Relaxed structures: Pm-3m KZnF3(100) on I4/mmm Ba2SnO4(001)

1 cell of KZnF3(100) on 1 of Ba2SnO4(001), with [001] along [010]; the film is strained by +2.7% and +2.7% in the plane and −1.7% along its normal. The learned potential PET-MAD placed the film on the substrate, for up to three pairs of terminations. DFT then relaxed up to 6 Å on each side of the interface, with the rest of the substrate held and the rest of the film rigid, and the same atoms of each slab alone.

The interface (6 Ba, 15 F, 5 K, 12 O, 3 Sn and 5 Zn atoms), relaxed in r2SCAN+rVV10:
46
Lattice="4.1438 0 0 0 4.1438 0 0 0 50.4" pbc="T T F"
O 4.139 0.004 6.651
Ba 2.072 2.072 6.749
O 2.069 0.001 8.693
Sn 4.14 0.001 8.691
O 4.142 2.074 8.694
Ba 2.067 2.071 10.636
O 4.143 0.005 10.76
O 2.072 2.072 13.256
Ba 0 0 13.381
O 2.072 0 15.327
O 0 2.072 15.327
Sn 2.072 2.072 15.327
Ba 0 0 17.273
O 2.072 2.072 17.398
O 0.005 4.143 19.89
Ba 2.076 2.071 20.032
Sn 0.005 4.143 21.948
O 0.005 2.071 21.972
O 2.077 4.143 21.972
Ba 2.077 2.071 24.002
O 0.006 4.143 23.99
Zn 0.006 4.143 25.917
F 0.007 2.071 26.035
F 2.078 4.143 26.035
F 0.008 4.143 27.922
K 2.08 2.071 27.998
F 0.009 2.071 29.908
Zn 0.009 4.143 29.899
F 2.08 4.143 29.908
K 2.081 2.071 31.876
F 0.009 4.143 31.876
F 0.009 2.071 33.86
Zn 0.009 4.143 33.86
F 2.081 4.143 33.86
K 2.081 2.071 35.844
F 0.009 4.143 35.844
F 0.009 2.071 37.828
Zn 0.009 4.143 37.828
F 2.081 4.143 37.828
K 2.078 2.066 39.76
F 0.009 4.142 39.807
F 0.006 2.07 41.746
F 2.076 4.141 41.746
Zn 0.004 4.142 41.804
K 2.079 2.069 43.546
F 0.004 4.142 43.756

The strained slab of Pm-3m KZnF3(100) alone (15 F, 5 K and 5 Zn atoms), relaxed in r2SCAN+rVV10:
25
Lattice="4.1438 0 0 0 4.1438 0 0 0 32" pbc="T T F"
F 0.007 2.07 7.076
Zn 0.007 4.142 7.144
F 2.079 4.142 7.076
K 2.08 2.07 9.023
F 0.01 4.143 9.093
F 0.012 2.071 11.059
Zn 0.012 4.143 11.073
F 2.084 4.142 11.059
F 0.016 0.001 13.044
K 2.088 2.073 13.044
Zn 0.016 0.001 15.028
F 2.088 0.001 15.028
F 0.016 2.073 15.028
F 0.016 0.001 17.012
K 2.088 2.073 17.012
Zn 0.016 0.001 18.995
F 2.088 0.001 18.995
F 0.016 2.073 18.995
K 2.085 2.068 20.927
F 0.016 0 20.975
F 0.013 2.072 22.914
F 2.084 4.143 22.914
Zn 0.012 0 22.971
K 2.086 2.071 24.713
F 0.011 0 24.923

The interface (6 Ba, 15 F, 5 K, 12 O, 3 Sn and 5 Zn atoms), relaxed in r2SCAN+rVV10:
46
Lattice="4.1438 0 0 0 4.1438 0 0 0 51.2" pbc="T T F"
O 4.139 0.004 6.733
Ba 2.072 2.072 6.83
O 2.069 0.001 8.774
Sn 4.14 0.001 8.772
O 4.142 2.074 8.775
Ba 2.067 2.071 10.717
O 4.143 0.005 10.841
O 2.072 2.072 13.337
Ba 0 0 13.462
O 2.072 0 15.408
O 0 2.072 15.408
Sn 2.072 2.072 15.408
Ba 0 0 17.355
O 2.072 2.072 17.479
O 0.001 0.004 19.982
Ba 2.073 2.073 20.098
O 2.074 0.003 22.044
O 0.001 2.076 22.044
Sn 0.002 0.003 22.052
Ba 2.072 2.074 23.965
O 0.002 0.004 24.108
F 2.07 2.071 26.618
K 4.141 4.141 26.763
Zn 2.069 2.07 28.586
F 4.141 2.069 28.618
F 2.069 4.142 28.618
K 4.14 0.002 30.594
F 2.07 2.071 30.573
F 2.07 0.002 32.547
Zn 2.07 2.074 32.547
F 4.142 2.074 32.547
K 4.142 0.002 34.531
F 2.07 2.074 34.531
F 2.07 0.002 36.514
Zn 2.07 2.074 36.514
F 4.142 2.074 36.514
K 4.142 0.002 38.498
F 2.07 2.074 38.498
F 2.065 0.003 40.474
Zn 2.066 2.075 40.473
F 4.138 2.073 40.476
F 2.066 2.072 42.45
K 4.136 0.001 42.525
Zn 2.061 2.076 44.41
F 2.063 0.005 44.464
F 4.133 2.073 44.462

The strained slab of Pm-3m KZnF3(100) alone (15 F, 5 K and 5 Zn atoms), relaxed in r2SCAN+rVV10:
25
Lattice="4.1438 0 0 0 4.1438 0 0 0 32" pbc="T T F"
F 2.066 2.076 7.079
K 4.138 0.001 7.288
Zn 2.066 2.075 9.03
F 2.066 0.004 9.085
F 4.139 2.073 9.085
F 2.069 2.074 11.024
K 4.141 0.003 11.073
F 2.07 0.005 13.004
Zn 2.07 2.076 13.004
F 4.142 2.076 13.004
K 4.142 0.005 14.988
F 2.07 2.076 14.988
F 2.07 0.005 16.972
Zn 2.07 2.076 16.972
F 4.142 2.076 16.972
K 4.142 0.005 18.956
F 2.07 2.076 18.956
F 2.066 0.006 20.931
Zn 2.067 2.078 20.93
F 4.138 2.076 20.933
F 2.066 2.075 22.907
K 4.137 0.004 22.982
F 2.063 0.008 24.922
Zn 2.061 2.079 24.867
F 4.133 2.076 24.919
